Relaxed crystal structures

YCuO3 (R-3c), relaxed in r2SCAN:
{"group": "R-3c", "cell": {"a": 5.415, "c": 12.56}, "sites": [["Y", "6a", 0, 0, 0.25], ["Cu", "6b", 0, 0, 0], ["O", "18e", 0.4125, 0, 0.25]]}

LiNiI3 (R3c), relaxed in r2SCAN:
{"group": "R3c", "cell": {"a": 7.144, "c": 19.251}, "sites": [["Li", "6a", 0, 0, 0.295], ["Ni", "6a", 0, 0, -0.0198], ["I", "18b", 0.0331, 0.3385, 0.0601]]}

TlCuO3 (R3c), relaxed in r2SCAN:
{"group": "R3c", "cell": {"a": 5.352, "c": 13.35}, "sites": [["Tl", "6a", 0, 0, 0.285], ["Cu", "6a", 0, 0, 0.0171], ["O", "18b", 0.073, 0.3429, 0.0943]]}
